Relaxed surfaces of SiGa2Cu3Ni6 (I4/mmm)

Miller indices refer to the conventional cell with roughly a = 3.7 Å, c = 19.4 Å. A slab's termination, or an adsorbate's site, needn't be the most stable one. Unless it was free, the lattice is the bulk crystal's, which may come from another functional.

A (116) slab (15 Cu, 10 Ga, 30 Ni and 5 Si atoms), relaxed in r2SCAN:
60
Lattice="5.2118 0 0 0 12.5558 0 0 0 22.4012" pbc="T T F"
Cu 2.606 0.133 6.932
Ga 0 4.266 7.008
Cu 2.606 4.259 7.03
Si 0 0.121 7.136
Ga 0 8.503 7.057
Cu 2.606 8.516 7.071
Ni 1.265 2.137 7.178
Ni 3.947 2.137 7.178
Ni 1.3 6.383 7.202
Ni 3.912 6.383 7.202
Ni 1.304 10.668 7.284
Ni 3.908 10.668 7.284
Ni 1.33 0.384 9.078
Ni 3.881 0.384 9.078
Ni 1.302 4.651 9.126
Ni 3.91 4.651 9.126
Cu 0 2.538 9.199
Ga 2.606 2.564 9.152
Cu 0 6.778 9.198
Ga 2.606 6.786 9.18
Ni 1.302 8.905 9.195
Ni 3.91 8.905 9.195
Cu 0 10.933 9.239
Si 2.606 10.94 9.193
Ga 0 0.917 11.191
Cu 2.606 0.926 11.191
Ni 1.31 3.033 11.201
Ni 3.902 3.033 11.201
Ga 0 5.148 11.21
Cu 2.606 5.139 11.211
Ni 1.313 7.277 11.229
Ni 3.898 7.277 11.229
Si 0 9.311 11.201
Cu 2.606 9.311 11.201
Ni 1.313 11.345 11.173
Ni 3.898 11.345 11.173
Cu 0 3.528 13.202
Ga 2.606 3.502 13.25
Cu 0 7.688 13.162
Si 2.606 7.681 13.208
Ni 1.302 9.717 13.206
Ni 3.91 9.717 13.206
Cu 0 11.843 13.203
Ga 2.606 11.835 13.221
Ni 1.302 1.415 13.275
Ni 3.91 1.415 13.275
Ni 1.33 5.682 13.323
Ni 3.881 5.682 13.323
Ni 1.304 7.953 15.117
Ni 3.908 7.953 15.117
Ni 1.265 3.929 15.223
Ni 3.947 3.929 15.223
Ni 1.3 12.238 15.199
Ni 3.912 12.238 15.199
Si 0 5.944 15.266
Ga 0 10.118 15.345
Cu 2.606 10.106 15.33
Ga 0 1.8 15.393
Cu 2.606 1.806 15.371
Cu 2.606 5.932 15.469

A (116) slab with C added as an adsorbate (1 C, 30 Cu, 20 Ga, 60 Ni and 10 Si atoms), relaxed in r2SCAN with the first 72 atoms held:
121
Lattice="10.4236 0 0 0 12.5558 0 0 0 22.4012" pbc="T T F"
Cu 2.606 0.133 5.682
Cu 7.818 0.133 5.682
Ga 0 4.266 5.758
Cu 2.606 4.259 5.78
Ga 5.212 4.266 5.758
Cu 7.818 4.259 5.78
Ga 0 8.503 5.807
Cu 2.606 8.516 5.821
Ga 5.212 8.503 5.807
Cu 7.818 8.516 5.821
Si 0 0.121 5.886
Si 5.212 0.121 5.886
Ni 1.265 2.137 5.928
Ni 3.947 2.137 5.928
Ni 6.477 2.137 5.928
Ni 9.158 2.137 5.928
Ni 1.3 6.383 5.952
Ni 3.912 6.383 5.952
Ni 6.512 6.383 5.952
Ni 9.124 6.383 5.952
Ni 1.304 10.668 6.034
Ni 3.908 10.668 6.034
Ni 6.516 10.668 6.034
Ni 9.12 10.668 6.034
Ni 1.33 0.384 7.828
Ni 3.881 0.384 7.828
Ni 6.542 0.384 7.828
Ni 9.093 0.384 7.828
Cu 0 2.538 7.949
Cu 5.212 2.538 7.949
Ga 2.606 2.564 7.902
Ga 7.818 2.564 7.902
Ni 1.302 4.651 7.876
Ni 3.91 4.651 7.876
Ni 6.514 4.651 7.876
Ni 9.122 4.651 7.876
Cu 0 6.778 7.948
Ga 2.606 6.786 7.93
Cu 5.212 6.778 7.948
Ga 7.818 6.786 7.93
Ni 1.302 8.905 7.945
Ni 3.91 8.905 7.945
Ni 6.514 8.905 7.945
Ni 9.121 8.905 7.945
Si 2.606 10.94 7.943
Si 7.818 10.94 7.943
Cu 0 10.933 7.989
Cu 5.212 10.933 7.989
Ga 0 0.917 9.941
Cu 2.606 0.926 9.941
Ga 5.212 0.917 9.941
Cu 7.818 0.926 9.941
Ni 1.313 11.345 9.923
Ni 3.898 11.345 9.923
Ni 6.525 11.345 9.923
Ni 9.11 11.345 9.923
Ni 1.31 3.033 9.951
Ni 3.902 3.033 9.951
Ni 6.522 3.033 9.951
Ni 9.113 3.033 9.951
Ga 0 5.148 9.96
Cu 2.606 5.139 9.961
Ga 5.212 5.148 9.96
Cu 7.818 5.139 9.961
Ni 1.313 7.277 9.979
Ni 3.898 7.277 9.979
Ni 6.525 7.277 9.979
Ni 9.11 7.277 9.979
Si 0 9.311 9.951
Cu 2.606 9.311 9.951
Si 5.212 9.311 9.951
Cu 7.818 9.311 9.951
Ga 7.818 3.489 11.943
Cu 5.216 7.695 11.918
Cu 10.419 7.695 11.918
Ni 1.325 1.44 12.044
Ni 3.887 1.44 12.044
Ni 6.513 1.405 12.008
Ni 9.122 1.405 12.008
Cu 0.005 3.524 11.969
Ga 2.606 3.539 12.012
Cu 5.206 3.524 11.969
Si 2.606 7.667 11.958
Si 7.818 7.701 11.957
Ni 1.304 9.718 11.956
Ni 3.907 9.718 11.956
Ni 6.51 9.737 11.958
Ni 9.126 9.737 11.958
Ga 2.606 11.838 11.964
Ga 7.818 11.838 11.966
Cu 0.015 11.854 11.953
Cu 5.197 11.854 11.953
Ni 1.317 5.674 12.108
Ni 3.895 5.674 12.109
Ni 6.55 5.686 12.058
Ni 9.085 5.686 12.058
Ni 6.591 3.966 13.93
Ni 9.045 3.966 13.93
Ni 1.332 7.942 13.865
Ni 3.88 7.942 13.865
Ni 6.522 8.038 13.872
Ni 9.114 8.037 13.872
Ni 6.508 12.239 13.943
Ni 9.127 12.239 13.943
Ni 1.329 12.299 13.947
Ni 3.883 12.299 13.947
Si 5.295 6.052 14.02
Si 10.341 6.052 14.02
Ga 5.272 1.784 14.127
Cu 7.818 1.801 14.107
Ga 10.363 1.784 14.126
Ni 0.989 3.995 14.138
Ni 4.223 3.995 14.139
Cu 2.606 10.129 14.081
Cu 7.818 10.148 14.086
Ga 0.029 10.151 14.097
Ga 5.183 10.151 14.097
Cu 2.606 1.964 14.224
Cu 7.818 6.023 14.225
Cu 2.606 5.855 14.341
C 2.606 3.891 14.74

A (116) slab with C added as an adsorbate (1 C, 30 Cu, 20 Ga, 60 Ni and 10 Si atoms), relaxed in r2SCAN with the first 72 atoms held:
121
Lattice="10.4236 0 0 0 12.5558 0 0 0 22.4012" pbc="T T F"
Cu 2.606 0.133 5.682
Cu 7.818 0.133 5.682
Ga 0 4.266 5.758
Cu 2.606 4.259 5.78
Ga 5.212 4.266 5.758
Cu 7.818 4.259 5.78
Ga 0 8.503 5.807
Cu 2.606 8.516 5.821
Ga 5.212 8.503 5.807
Cu 7.818 8.516 5.821
Si 0 0.121 5.886
Si 5.212 0.121 5.886
Ni 1.265 2.137 5.928
Ni 3.947 2.137 5.928
Ni 6.477 2.137 5.928
Ni 9.158 2.137 5.928
Ni 1.3 6.383 5.952
Ni 3.912 6.383 5.952
Ni 6.512 6.383 5.952
Ni 9.124 6.383 5.952
Ni 1.304 10.668 6.034
Ni 3.908 10.668 6.034
Ni 6.516 10.668 6.034
Ni 9.12 10.668 6.034
Ni 1.33 0.384 7.828
Ni 3.881 0.384 7.828
Ni 6.542 0.384 7.828
Ni 9.093 0.384 7.828
Cu 0 2.538 7.949
Cu 5.212 2.538 7.949
Ga 2.606 2.564 7.902
Ga 7.818 2.564 7.902
Ni 1.302 4.651 7.876
Ni 3.91 4.651 7.876
Ni 6.514 4.651 7.876
Ni 9.122 4.651 7.876
Cu 0 6.778 7.948
Ga 2.606 6.786 7.93
Cu 5.212 6.778 7.948
Ga 7.818 6.786 7.93
Ni 1.302 8.905 7.945
Ni 3.91 8.905 7.945
Ni 6.514 8.905 7.945
Ni 9.121 8.905 7.945
Si 2.606 10.94 7.943
Si 7.818 10.94 7.943
Cu 0 10.933 7.989
Cu 5.212 10.933 7.989
Ga 0 0.917 9.941
Cu 2.606 0.926 9.941
Ga 5.212 0.917 9.941
Cu 7.818 0.926 9.941
Ni 1.313 11.345 9.923
Ni 3.898 11.345 9.923
Ni 6.525 11.345 9.923
Ni 9.11 11.345 9.923
Ni 1.31 3.033 9.951
Ni 3.902 3.033 9.951
Ni 6.522 3.033 9.951
Ni 9.113 3.033 9.951
Ga 0 5.148 9.96
Cu 2.606 5.139 9.961
Ga 5.212 5.148 9.96
Cu 7.818 5.139 9.961
Ni 1.313 7.277 9.979
Ni 3.898 7.277 9.979
Ni 6.525 7.277 9.979
Ni 9.11 7.277 9.979
Si 0 9.311 9.951
Cu 2.606 9.311 9.951
Si 5.212 9.311 9.951
Cu 7.818 9.311 9.951
Cu 0.018 7.706 11.91
Si 2.606 7.7 11.946
Cu 5.194 7.706 11.91
Ni 6.515 9.71 11.939
Ni 9.12 9.71 11.939
Cu 5.224 11.84 11.949
Ga 7.818 11.832 11.933
Cu 10.411 11.84 11.949
Ni 1.294 1.412 12.048
Ni 3.918 1.412 12.048
Ni 6.513 1.423 12.023
Ni 9.122 1.423 12.024
Cu 0.001 3.543 11.953
Ga 2.606 3.492 12.002
Cu 5.211 3.543 11.953
Ga 7.818 3.522 12.001
Si 7.818 7.684 11.951
Ni 1.324 9.752 11.982
Ni 3.888 9.752 11.982
Ga 2.606 11.876 11.99
Ni 1.337 5.695 12.074
Ni 3.875 5.695 12.074
Ni 6.537 5.705 12.083
Ni 9.098 5.705 12.083
Ni 1.331 8.004 13.867
Ni 3.881 8.004 13.867
Ni 6.51 7.95 13.858
Ni 9.125 7.95 13.858
Ni 6.596 12.278 13.925
Ni 9.039 12.278 13.925
Ni 1.296 3.931 13.968
Ni 3.915 3.931 13.968
Ni 6.471 3.996 13.976
Ni 9.164 3.996 13.976
Si 0.035 5.974 14.022
Si 5.176 5.974 14.022
Cu 7.818 1.88 14.126
Ga 5.271 10.083 14.079
Cu 7.818 10.102 14.069
Ga 10.364 10.083 14.079
Ni 1.024 12.284 14.061
Ni 4.187 12.284 14.062
Ga 5.267 1.902 14.154
Ga 10.368 1.902 14.154
Cu 2.606 5.961 14.233
Cu 7.818 5.966 14.238
Cu 2.606 10.267 14.199
Cu 2.606 1.7 14.262
C 2.605 12.256 14.736

A (116) slab with CH3 added as an adsorbate (1 C, 30 Cu, 20 Ga, 3 H, 60 Ni and 10 Si atoms), relaxed in r2SCAN with the first 72 atoms held:
124
Lattice="10.4236 0 0 0 12.5558 0 0 0 22.4012" pbc="T T F"
Cu 2.606 0.133 5.682
Cu 7.818 0.133 5.682
Ga 0 4.266 5.758
Cu 2.606 4.259 5.78
Ga 5.212 4.266 5.758
Cu 7.818 4.259 5.78
Ga 0 8.503 5.807
Cu 2.606 8.516 5.821
Ga 5.212 8.503 5.807
Cu 7.818 8.516 5.821
Si 0 0.121 5.886
Si 5.212 0.121 5.886
Ni 1.265 2.137 5.928
Ni 3.947 2.137 5.928
Ni 6.477 2.137 5.928
Ni 9.158 2.137 5.928
Ni 1.3 6.383 5.952
Ni 3.912 6.383 5.952
Ni 6.512 6.383 5.952
Ni 9.124 6.383 5.952
Ni 1.304 10.668 6.034
Ni 3.908 10.668 6.034
Ni 6.516 10.668 6.034
Ni 9.12 10.668 6.034
Ni 1.33 0.384 7.828
Ni 3.881 0.384 7.828
Ni 6.542 0.384 7.828
Ni 9.093 0.384 7.828
Cu 0 2.538 7.949
Cu 5.212 2.538 7.949
Ga 2.606 2.564 7.902
Ga 7.818 2.564 7.902
Ni 1.302 4.651 7.876
Ni 3.91 4.651 7.876
Ni 6.514 4.651 7.876
Ni 9.122 4.651 7.876
Cu 0 6.778 7.948
Ga 2.606 6.786 7.93
Cu 5.212 6.778 7.948
Ga 7.818 6.786 7.93
Ni 1.302 8.905 7.945
Ni 3.91 8.905 7.945
Ni 6.514 8.905 7.945
Ni 9.121 8.905 7.945
Si 2.606 10.94 7.943
Si 7.818 10.94 7.943
Cu 0 10.933 7.989
Cu 5.212 10.933 7.989
Ga 0 0.917 9.941
Cu 2.606 0.926 9.941
Ga 5.212 0.917 9.941
Cu 7.818 0.926 9.941
Ni 1.313 11.345 9.923
Ni 3.898 11.345 9.923
Ni 6.525 11.345 9.923
Ni 9.11 11.345 9.923
Ni 1.31 3.033 9.951
Ni 3.902 3.033 9.951
Ni 6.522 3.033 9.951
Ni 9.113 3.033 9.951
Ga 0 5.148 9.96
Cu 2.606 5.139 9.961
Ga 5.212 5.148 9.96
Cu 7.818 5.139 9.961
Ni 1.313 7.277 9.979
Ni 3.898 7.277 9.979
Ni 6.525 7.277 9.979
Ni 9.11 7.277 9.979
Si 0 9.311 9.951
Cu 2.606 9.311 9.951
Si 5.212 9.311 9.951
Cu 7.818 9.311 9.951
Cu 0 3.529 11.95
Cu 5.212 3.529 11.95
Cu 5.216 7.687 11.907
Cu 10.42 7.687 11.907
Ni 6.516 9.717 11.941
Ni 9.119 9.717 11.941
Ni 1.297 1.408 12.019
Ni 3.915 1.408 12.019
Ni 6.514 1.41 12.021
Ni 9.121 1.41 12.021
Ga 2.606 3.506 11.998
Ga 7.818 3.499 11.996
Si 2.606 7.674 11.953
Si 7.818 7.679 11.953
Ni 1.315 9.709 11.959
Ni 3.897 9.709 11.959
Cu 0.029 11.84 11.985
Ga 2.606 11.848 12.007
Cu 5.184 11.84 11.984
Ga 7.818 11.836 11.967
Ni 1.329 5.686 12.079
Ni 3.883 5.686 12.079
Ni 6.544 5.681 12.079
Ni 9.091 5.681 12.079
Ni 6.522 7.947 13.863
Ni 9.113 7.948 13.863
Ni 1.307 7.95 13.858
Ni 3.905 7.95 13.858
Ni 6.516 12.248 13.947
Ni 9.12 12.248 13.947
Ni 1.259 3.947 13.973
Ni 3.953 3.947 13.972
Ni 6.481 3.938 13.971
Ni 9.154 3.938 13.97
Si -0.001 5.953 14.024
Si 5.213 5.953 14.024
Ga 5.216 1.814 14.127
Cu 7.818 1.817 14.119
Ga 10.42 1.814 14.127
Cu 2.606 1.867 14.084
Cu 2.606 10.101 14.122
Ga 5.241 10.1 14.054
Cu 7.818 10.105 14.067
Ga 10.396 10.1 14.054
Ni 1.323 12.244 14.06
Ni 3.889 12.243 14.059
Cu 2.606 5.938 14.236
Cu 7.818 5.935 14.237
C 2.606 11.711 15.652
H 1.726 12.261 16.041
H 3.487 12.26 16.044
H 2.606 10.743 16.175

A (116) slab with CH3 added as an adsorbate (1 C, 30 Cu, 20 Ga, 3 H, 60 Ni and 10 Si atoms), relaxed in r2SCAN with the first 72 atoms held:
124
Lattice="10.4236 0 0 0 12.5558 0 0 0 22.4012" pbc="T T F"
Cu 2.606 0.133 5.682
Cu 7.818 0.133 5.682
Ga 0 4.266 5.758
Cu 2.606 4.259 5.78
Ga 5.212 4.266 5.758
Cu 7.818 4.259 5.78
Ga 0 8.503 5.807
Cu 2.606 8.516 5.821
Ga 5.212 8.503 5.807
Cu 7.818 8.516 5.821
Si 0 0.121 5.886
Si 5.212 0.121 5.886
Ni 1.265 2.137 5.928
Ni 3.947 2.137 5.928
Ni 6.477 2.137 5.928
Ni 9.158 2.137 5.928
Ni 1.3 6.383 5.952
Ni 3.912 6.383 5.952
Ni 6.512 6.383 5.952
Ni 9.124 6.383 5.952
Ni 1.304 10.668 6.034
Ni 3.908 10.668 6.034
Ni 6.516 10.668 6.034
Ni 9.12 10.668 6.034
Ni 1.33 0.384 7.828
Ni 3.881 0.384 7.828
Ni 6.542 0.384 7.828
Ni 9.093 0.384 7.828
Cu 0 2.538 7.949
Cu 5.212 2.538 7.949
Ga 2.606 2.564 7.902
Ga 7.818 2.564 7.902
Ni 1.302 4.651 7.876
Ni 3.91 4.651 7.876
Ni 6.514 4.651 7.876
Ni 9.122 4.651 7.876
Cu 0 6.778 7.948
Ga 2.606 6.786 7.93
Cu 5.212 6.778 7.948
Ga 7.818 6.786 7.93
Ni 1.302 8.905 7.945
Ni 3.91 8.905 7.945
Ni 6.514 8.905 7.945
Ni 9.121 8.905 7.945
Si 2.606 10.94 7.943
Si 7.818 10.94 7.943
Cu 0 10.933 7.989
Cu 5.212 10.933 7.989
Ga 0 0.917 9.941
Cu 2.606 0.926 9.941
Ga 5.212 0.917 9.941
Cu 7.818 0.926 9.941
Ni 1.313 11.345 9.923
Ni 3.898 11.345 9.923
Ni 6.525 11.345 9.923
Ni 9.11 11.345 9.923
Ni 1.31 3.033 9.951
Ni 3.902 3.033 9.951
Ni 6.522 3.033 9.951
Ni 9.113 3.033 9.951
Ga 0 5.148 9.96
Cu 2.606 5.139 9.961
Ga 5.212 5.148 9.96
Cu 7.818 5.139 9.961
Ni 1.313 7.277 9.979
Ni 3.898 7.277 9.979
Ni 6.525 7.277 9.979
Ni 9.11 7.277 9.979
Si 0 9.311 9.951
Cu 2.606 9.311 9.951
Si 5.212 9.311 9.951
Cu 7.818 9.311 9.951
Cu 5.217 3.526 11.946
Cu 10.418 3.526 11.946
Ni 6.511 9.706 11.947
Ni 9.124 9.706 11.947
Ni 1.298 1.42 12.025
Ni 3.914 1.42 12.025
Ni 6.515 1.413 12.026
Ni 9.121 1.413 12.026
Ga 2.606 3.492 11.995
Ga 7.818 3.497 11.993
Ni 6.548 5.681 12.049
Ni 9.088 5.681 12.049
Cu 0.036 7.678 11.954
Si 2.606 7.684 11.983
Cu 5.176 7.678 11.954
Si 7.818 7.682 11.954
Ni 1.301 9.712 11.95
Ni 3.911 9.712 11.95
Ga 2.606 11.845 11.97
Cu 5.213 11.843 11.95
Ga 7.818 11.831 11.969
Cu 10.422 11.843 11.95
Ni 1.342 5.667 12.068
Ni 3.869 5.667 12.068
Ni 6.521 7.973 13.867
Ni 9.115 7.973 13.867
Ni 1.291 12.277 13.946
Ni 3.921 12.277 13.946
Ni 6.517 12.263 13.947
Ni 9.119 12.263 13.947
Ni 1.266 3.945 13.961
Ni 3.946 3.945 13.961
Ni 6.488 3.935 13.965
Ni 9.148 3.935 13.965
Si 5.241 5.94 13.97
Si 10.394 5.94 13.971
Ni 1.335 7.999 13.969
Ni 3.877 7.999 13.969
Cu 2.606 10.195 14.038
Cu 2.606 1.829 14.12
Ga 5.213 1.824 14.149
Cu 7.818 1.821 14.125
Ga 10.422 1.824 14.149
Cu 7.818 10.129 14.071
Ga 5.221 10.155 14.077
Ga 10.414 10.155 14.076
Cu 7.818 5.946 14.202
Cu 2.605 5.952 14.25
C 2.606 7.584 15.674
H 1.727 8.134 16.045
H 3.485 8.134 16.045
H 2.606 6.625 16.222

A (116) slab with CH3 added as an adsorbate (1 C, 30 Cu, 20 Ga, 3 H, 60 Ni and 10 Si atoms), relaxed in r2SCAN with the first 72 atoms held:
124
Lattice="10.4236 0 0 0 12.5558 0 0 0 22.4012" pbc="T T F"
Cu 2.606 0.133 5.682
Cu 7.818 0.133 5.682
Ga 0 4.266 5.758
Cu 2.606 4.259 5.78
Ga 5.212 4.266 5.758
Cu 7.818 4.259 5.78
Ga 0 8.503 5.807
Cu 2.606 8.516 5.821
Ga 5.212 8.503 5.807
Cu 7.818 8.516 5.821
Si 0 0.121 5.886
Si 5.212 0.121 5.886
Ni 1.265 2.137 5.928
Ni 3.947 2.137 5.928
Ni 6.477 2.137 5.928
Ni 9.158 2.137 5.928
Ni 1.3 6.383 5.952
Ni 3.912 6.383 5.952
Ni 6.512 6.383 5.952
Ni 9.124 6.383 5.952
Ni 1.304 10.668 6.034
Ni 3.908 10.668 6.034
Ni 6.516 10.668 6.034
Ni 9.12 10.668 6.034
Ni 1.33 0.384 7.828
Ni 3.881 0.384 7.828
Ni 6.542 0.384 7.828
Ni 9.093 0.384 7.828
Cu 0 2.538 7.949
Cu 5.212 2.538 7.949
Ga 2.606 2.564 7.902
Ga 7.818 2.564 7.902
Ni 1.302 4.651 7.876
Ni 3.91 4.651 7.876
Ni 6.514 4.651 7.876
Ni 9.122 4.651 7.876
Cu 0 6.778 7.948
Ga 2.606 6.786 7.93
Cu 5.212 6.778 7.948
Ga 7.818 6.786 7.93
Ni 1.302 8.905 7.945
Ni 3.91 8.905 7.945
Ni 6.514 8.905 7.945
Ni 9.121 8.905 7.945
Si 2.606 10.94 7.943
Si 7.818 10.94 7.943
Cu 0 10.933 7.989
Cu 5.212 10.933 7.989
Ga 0 0.917 9.941
Cu 2.606 0.926 9.941
Ga 5.212 0.917 9.941
Cu 7.818 0.926 9.941
Ni 1.313 11.345 9.923
Ni 3.898 11.345 9.923
Ni 6.525 11.345 9.923
Ni 9.11 11.345 9.923
Ni 1.31 3.033 9.951
Ni 3.902 3.033 9.951
Ni 6.522 3.033 9.951
Ni 9.113 3.033 9.951
Ga 0 5.148 9.96
Cu 2.606 5.139 9.961
Ga 5.212 5.148 9.96
Cu 7.818 5.139 9.961
Ni 1.313 7.277 9.979
Ni 3.898 7.277 9.979
Ni 6.525 7.277 9.979
Ni 9.11 7.277 9.979
Si 0 9.311 9.951
Cu 2.606 9.311 9.951
Si 5.212 9.311 9.951
Cu 7.818 9.311 9.951
Cu 5.216 3.53 11.946
Cu 10.42 3.53 11.946
Cu 5.214 7.689 11.906
Cu 10.421 7.689 11.906
Ni 6.516 9.718 11.95
Ni 9.12 9.718 11.95
Ni 1.3 1.419 12.023
Ni 3.912 1.419 12.023
Ni 6.515 1.407 12.014
Ni 9.12 1.407 12.014
Ga 2.606 3.498 12.007
Ga 7.818 3.5 11.994
Si 2.606 7.678 11.952
Si 7.818 7.68 11.953
Ni 1.304 9.718 11.951
Ni 3.908 9.718 11.951
Cu 0.033 11.843 11.988
Cu 5.179 11.843 11.988
Ga 7.818 11.833 11.967
Ga 2.606 11.853 12.008
Ni 1.33 5.684 12.073
Ni 3.882 5.684 12.073
Ni 6.544 5.683 12.078
Ni 9.092 5.683 12.078
Ni 1.301 7.928 13.86
Ni 3.911 7.928 13.86
Ni 6.519 7.941 13.861
Ni 9.116 7.941 13.861
Ni 6.514 12.234 13.946
Ni 9.122 12.234 13.946
Ni 1.26 3.921 13.965
Ni 3.952 3.921 13.965
Ni 6.485 3.933 13.969
Ni 9.151 3.933 13.969
Si 0.001 5.934 14.021
Si 5.21 5.934 14.021
Cu 2.606 10.038 14.045
Ga 5.233 1.808 14.113
Cu 7.818 1.805 14.116
Ga 10.402 1.808 14.113
Ga 5.227 10.09 14.08
Cu 7.818 10.096 14.076
Ga 10.408 10.09 14.08
Ni 1.32 12.219 14.064
Ni 3.892 12.219 14.064
Cu 2.606 1.814 14.158
Cu 2.606 5.917 14.227
Cu 7.818 5.931 14.234
C 2.606 0.063 15.686
H 1.732 12.085 16.099
H 3.48 12.085 16.099
H 2.606 1.057 16.158
